Relaxed structures from a DFT study of F on O's site in a stack of orthorhombic Hf0.5Zr0.5O2 between W(001) electrodes with 6.0 more O per nm²

They can include metastable forms and reference structures, such as a clean host or a free molecule. Learned potentials proposed many of the starting structures, and made any amorphous part.

A periodic cell (FHf30O135W78Zr30), relaxed in r2SCAN:
274
Lattice="11.3919 0 0 0.3881 11.6729 0 0.3466 0.543 26.3883" pbc="T T T"
W 9.3 5.002 0.026
W 6.752 6.831 0.033
W 11.26 7.653 0.007
W 4.178 8.767 0.044
W 8.576 9.427 0.045
W 0.439 3.389 0.107
W 2.363 5.944 0.058
W 10.057 0.45 0.172
W 3.052 1.5 0.217
W 7.869 0.091 1.636
W 0.856 1.011 1.586
W 5.3 1.961 1.593
W 9.661 2.726 1.624
W 2.719 3.76 1.584
W 7.112 4.575 1.557
W 11.493 5.457 1.617
W 4.543 6.484 1.564
W 8.985 7.219 1.59
W 1.992 8.231 1.553
W 6.401 9.147 1.573
W 10.79 9.905 1.58
W 3.869 10.983 1.593
W 6.753 6.853 3.149
W 10.048 0.544 3.237
W 3.083 1.489 3.238
W 7.477 2.349 3.204
W 0.486 3.244 3.22
W 4.908 4.174 3.167
W 9.298 5.025 3.189
W 2.325 5.965 3.177
W 11.159 7.74 3.183
W 4.19 8.675 3.167
W 8.609 9.526 3.185
W 1.62 10.461 3.174
W 6.047 11.362 3.192
W 4.538 6.402 4.635
W 0.869 1.02 4.738
W 2.699 3.711 4.684
W 7.099 4.583 4.711
W 11.499 5.499 4.726
W 8.938 7.29 4.703
W 1.978 8.204 4.671
W 6.39 9.097 4.699
W 10.811 9.999 4.714
W 3.842 10.903 4.694
W 7.845 0.106 4.785
W 5.292 1.911 4.752
W 9.672 2.796 4.755
W 4.891 4.169 6.312
W 9.279 5.032 6.299
W 2.315 5.962 6.284
W 6.704 6.82 6.258
W 11.136 7.751 6.286
W 4.16 8.626 6.297
W 8.648 9.561 6.322
W 1.664 10.442 6.301
W 6.028 11.277 6.334
W 10.005 0.633 6.357
W 3.106 1.418 6.362
W 7.452 2.347 6.369
W 0.496 3.294 6.37
W 4.489 6.423 7.644
W 2.72 3.716 7.675
W 0.831 1.002 7.809
W 8.797 7.229 7.807
W 1.79 8.072 7.795
W 6.452 9.064 7.791
W 10.874 10.117 7.773
W 3.833 10.766 7.767
W 5.416 1.869 7.921
W 7.151 4.639 7.886
W 11.352 5.722 7.938
W 9.719 2.963 7.955
W 8.176 11.521 8.128
O 6.193 0.714 9.312
O 9.889 6.381 9.294
O 11.846 11.42 9.347
O 8.415 3.867 9.353
O 1.725 1.763 9.517
O 2.782 4.25 9.509
O 4.25 6.691 9.546
O 7.777 7.832 9.513
O 10.61 9.071 9.461
O 5.519 9.258 9.509
O 8.88 1.024 9.565
O 6.345 5.208 9.741
O 3.387 10.632 9.704
O 1.784 8.202 9.81
O 4.905 2.843 9.856
O 10.682 2.972 9.87
O 0.656 5.554 9.924
O 8.251 10.475 9.98
Zr 3.692 8.504 10.438
Zr 8.137 5.895 10.456
Zr 10.191 10.822 10.536
Zr 1.09 3.657 10.586
Zr 4.452 4.87 10.581
Zr 11.339 7.418 10.553
Zr 2.121 11.838 10.759
Zr 8.907 2.475 10.915
Zr 7.027 9.159 10.951
Zr 5.258 1.29 11.066
O 7.1 1.886 11.869
O 8.245 4.337 11.938
O 9.795 6.488 11.881
O 3.679 6.678 11.898
O 10.61 9.041 11.932
O 6.23 11.125 11.896
O 0.606 11.185 11.943
O 1.24 1.924 12.016
O 2.881 4.109 11.959
O 5.181 8.78 11.96
O 3.425 0.517 12.071
O 7.296 7.265 12.104
O 2.78 9.649 12.2
O 9.247 0.356 12.273
O 5.595 5.037 12.411
O 1.076 7.372 12.436
O 0.464 4.645 12.468
O 10.044 2.72 12.629
O 8.145 9.698 12.637
O 4.88 2.469 12.746
Hf 2.137 5.766 13.128
Hf 5.359 6.984 13.142
Hf 4.555 10.411 13.138
Hf 9.965 4.723 13.205
Hf 9.16 8.032 13.2
Hf 0.928 9.342 13.153
Hf 7.841 11.682 13.205
Hf 11.075 1.087 13.274
Hf 2.906 2.416 13.26
Hf 6.627 3.501 13.254
O 7.261 1.733 14.429
O 3.656 6.546 14.435
O 5.166 8.736 14.413
O 6.051 11.246 14.416
O 1.199 1.872 14.523
O 2.758 4.058 14.504
O 8.146 4.252 14.478
O 9.673 6.379 14.464
O 10.573 8.863 14.472
O 0.67 11.033 14.452
O 3.379 10.489 14.843
O 6.093 6.113 14.916
O 7.892 8.107 14.925
O 1.627 8.446 14.932
O 9.945 1.119 15.021
O 3.63 1.427 14.982
O 10.564 3.816 15.045
O 1.005 5.806 14.956
O 8.505 10.83 15.003
O 5.541 3.502 15.084
Zr 5.533 1.445 15.72
Zr 7.953 6.107 15.749
Zr 3.491 8.43 15.719
Zr 6.819 9.663 15.703
Zr 8.864 2.685 15.753
Zr 1.046 3.792 15.792
Zr 4.376 5.015 15.769
Zr 11.327 7.319 15.76
Zr 10.392 10.762 15.783
Zr 2.347 11.983 15.792
O 7.332 1.919 17.009
O 8.214 4.434 17.028
O 9.759 6.61 17.019
O 3.756 6.784 17.019
O 5.291 8.939 16.984
O 10.683 9.095 17.026
O 0.791 11.293 17.009
O 6.176 11.429 16.979
O 1.326 2.115 17.072
O 2.86 4.286 17.064
O 2.837 9.48 17.431
O 3.118 0.384 17.538
O 4.887 2.413 17.521
O 10.025 2.728 17.535
O 0.406 4.795 17.531
O 5.555 5.069 17.53
O 7.315 7.107 17.51
O 1.103 7.39 17.508
O 7.998 9.717 17.474
O 9.769 11.76 17.555
Hf 7.857 11.726 18.249
Hf 11.097 1.169 18.302
Hf 3.006 2.412 18.319
Hf 6.607 3.48 18.266
Hf 9.89 4.744 18.288
Hf 2.122 5.817 18.325
Hf 5.432 7.072 18.292
Hf 9.03 8.149 18.284
Hf 0.968 9.406 18.267
Hf 4.579 10.469 18.26
O 5.127 8.729 19.538
O 10.551 8.887 19.548
O 0.664 11.061 19.51
O 6.08 11.206 19.518
O 7.227 1.72 19.553
O 1.21 1.866 19.63
O 2.681 4.047 19.61
O 8.115 4.214 19.561
O 9.613 6.399 19.57
O 3.642 6.535 19.591
O 9.941 1.166 20.042
O 3.671 1.44 20.037
O 5.433 3.483 19.988
O 10.574 3.8 20.009
O 6.08 6.138 20.039
O 7.873 8.161 20.025
O 1.614 8.445 19.984
O 3.384 10.463 19.989
O 8.506 10.787 19.998
O 0.953 5.818 20.051
Zr 5.556 1.41 20.786
Zr 8.866 2.698 20.847
Zr 4.401 4.988 20.85
Zr 11.28 7.36 20.836
Zr 10.365 10.787 20.764
Zr 2.384 11.98 20.831
Zr 0.983 3.808 20.914
Zr 7.918 6.152 20.88
Zr 3.449 8.452 20.855
Zr 6.822 9.682 20.868
O 0.79 11.236 22.032
O 8.214 4.474 22.137
O 5.258 8.972 22.111
O 10.646 9.173 22.124
O 6.214 11.451 22.075
O 7.375 1.96 22.208
O 2.872 4.335 22.187
O 9.762 6.651 22.159
O 3.714 6.809 22.219
O 1.343 2.103 22.271
O 4.962 2.509 22.446
O 10.214 2.877 22.454
O 5.671 5.119 22.498
O 1.164 7.542 22.47
O 2.813 9.542 22.543
O 9.762 11.937 22.486
O 3.644 12.106 22.494
O 11.802 4.991 22.561
O 7.311 7.255 22.59
O 8.069 9.814 22.552
Hf 11.031 1.139 23.22
Hf 3.152 2.454 23.231
Hf 0.912 9.543 23.333
Hf 6.605 3.526 23.405
Hf 9.89 4.807 23.359
Hf 2.095 5.987 23.359
Hf 5.449 7.054 23.411
Hf 9.084 8.221 23.443
Hf 4.566 10.472 23.388
Hf 7.846 11.775 23.393
F 1.965 3.829 24.517
O 10.797 8.757 24.633
O 6.045 11.229 24.618
O 0.922 11.278 24.572
O 8.263 3.846 24.659
O 9.282 6.361 24.661
O 5.105 8.634 24.665
O 5.063 3.688 24.755
O 3.693 6.033 24.77
O 3.11 1.422 24.888
O 6.996 1.637 24.931
O 10.209 1.771 24.89
O 8.968 11.003 24.869
O 6.332 6.145 25.032
O 1.456 7.209 25.017
O 10.984 4.574 25.105
O 7.973 8.609 25.107
O 3.293 10.262 25.059
W 5.233 4.794 26.317
W 7.856 2.916 26.381
W 1.947 10.926 26.369
W 6.487 12.048 26.384
